Relaxed surfaces of Cu2CdGeTe3Se (Cm)

Miller indices refer to the conventional cell with roughly a = 8.7 Å, b = 8.7 Å, c = 7.3 Å, beta = 125.9°. A slab's termination, or an adsorbate's site, needn't be the most stable one. Unless it was free, the lattice is the bulk crystal's, which may come from another functional.

A (001) slab (3 Cd, 6 Cu, 3 Ge, 3 Se and 9 Te atoms), relaxed in r2SCAN+rVV10 with the first 14 atoms held:
24
Lattice="6.0532 0 0 0.0122 6.0532 0 0 0 31.904" pbc="T T F"
Te 0.049 3.142 11.65
Te 2.923 6.01 11.65
Cu 1.565 1.621 13.031
Cu 4.441 4.491 13.031
Te 5.87 0.184 14.247
Se 3.061 2.999 14.315
Ge 4.397 1.659 15.846
Cd 1.496 4.567 15.813
Te 3.028 0.158 17.491
Te 5.902 3.026 17.491
Cu 1.366 1.507 18.873
Cu 4.556 4.69 18.873
Te 2.807 3.252 20.088
Se 6.039 0.014 20.157
Te 2.932 3.336 8.305
Cu 1.369 1.5 8.36
Se 5.996 5.836 8.5
Cd 4.502 1.557 9.921
Ge 1.408 4.652 10.007
Cd 4.487 1.593 21.713
Ge 1.337 4.724 21.68
Cu 1.33 1.707 23.446
Te 5.804 3.508 23.37
Te 2.919 5.953 23.369

A (010) slab (3 Cd, 6 Cu, 3 Ge, 3 Se and 9 Te atoms), relaxed in r2SCAN+rVV10:
24
Lattice="7.2042 0 0 -2.1988 6.9341 0 0 0 27.012" pbc="T T F"
Te 2.425 6.044 6.964
Cu 4.58 6.376 7.979
Te 3.284 2.659 8.973
Ge 3.678 0.062 9.111
Se -0.873 6.244 9.388
Cd 5.708 3.706 9.693
Te 2.705 6.088 11.245
Cu 0.069 0.05 11.295
Cu 2.741 3.511 11.34
Te 0.301 2.578 11.475
Cd 3.628 0.239 13.506
Se 3.716 2.913 13.506
Ge 6.103 3.47 13.506
Te -1.196 6.095 13.506
Te 0.301 2.578 15.537
Cu 0.069 0.05 15.717
Cu 2.741 3.511 15.672
Te 2.705 6.088 15.767
Cd 5.708 3.706 17.319
Se -0.873 6.244 17.624
Ge 3.678 0.062 17.901
Te 3.284 2.659 18.039
Cu 4.58 6.376 19.033
Te 2.425 6.044 20.048

A (001) slab (3 Cd, 6 Cu, 3 Ge, 3 Se and 9 Te atoms), relaxed in r2SCAN+rVV10 with the first 8 atoms held:
24
Lattice="6.0532 0 0 0.0122 6.0532 0 0 0 30.2593" pbc="T T F"
Te 3.028 0.158 13.031
Te 5.902 3.026 13.031
Cu 1.366 1.507 14.413
Cu 4.556 4.69 14.413
Te 2.807 3.252 15.628
Se 6.039 0.014 15.697
Cd 4.474 1.582 17.195
Ge 1.335 4.728 17.228
Te 0.488 3.587 7.312
Te 2.477 5.573 7.312
Cu 1.555 1.605 8.513
Cu 4.457 4.501 8.513
Te 5.831 0.223 9.778
Se 3.107 2.952 9.856
Cd 1.496 4.566 11.293
Ge 4.4 1.656 11.402
Te 2.805 0.069 18.899
Te 5.99 3.248 18.899
Cu 1.441 1.721 20.253
Cu 4.342 4.616 20.253
Se 3.102 2.957 21.538
Te 5.64 0.414 21.557
Cd 1.415 4.648 22.507
Ge 4.265 1.792 23.378

A (021) slab (3 Cd, 6 Cu, 3 Ge, 3 Se and 9 Te atoms), relaxed in r2SCAN+rVV10 with the first 8 atoms held:
24
Lattice="7.2445 0 0 -0.07 8.5517 0 0 0 22.3876" pbc="T T F"
Te 5.629 8.339 10.645
Te 2.386 2.106 10.746
Se 5.717 4.362 10.685
Te 2.218 6.381 10.927
Cd 6.943 2.157 11.571
Cu 3.481 4.262 11.564
Ge 6.936 6.265 11.591
Cu 3.315 8.537 11.743
Te 0.968 4.071 7.143
Te 4.992 6.385 7.165
Se 1.091 0.113 7.292
Te 4.79 2.104 7.323
Cd 2.337 6.422 8.027
Ge 2.28 2.02 8.118
Cu 5.996 8.547 8.094
Cu 5.88 4.253 8.251
Se 3.194 0.193 14.133
Te 3.168 3.932 14.126
Te 6.975 6.336 14.263
Cu 0.916 0.002 14.432
Te 6.697 1.991 14.433
Cd 4.206 6.436 14.37
Cu 0.73 4.084 14.489
Ge 4.267 1.933 15.617

A (100) slab (3 Cd, 6 Cu, 3 Ge, 3 Se and 9 Te atoms), relaxed in r2SCAN+rVV10 with the first 8 atoms held:
24
Lattice="7.2042 0 0 0 8.5692 0 0 0 22.3549" pbc="T T F"
Te 3.378 0 10.702
Te 0.143 2.254 10.657
Te 0.143 6.315 10.657
Se 3.609 4.285 10.904
Ge 5.958 4.285 11.542
Cu 2.52 2.253 11.589
Cu 2.52 6.316 11.589
Cd 6.03 0 11.698
Te 4.774 2.008 7.102
Te 4.774 6.561 7.102
Te 0.829 4.285 7.277
Se 1.098 0 7.426
Ge 3.427 0 8.072
Cu 7.181 2.02 8.085
Cu 7.181 6.549 8.085
Cd 3.474 4.285 8.165
Te 2.677 1.862 14.148
Te 2.677 6.707 14.148
Te 5.973 4.285 14.209
Se 6.348 0 14.377
Cd 1.52 4.285 14.366
Cu 5.129 1.949 14.462
Cu 5.129 6.62 14.462
Ge 1.329 0 15.58
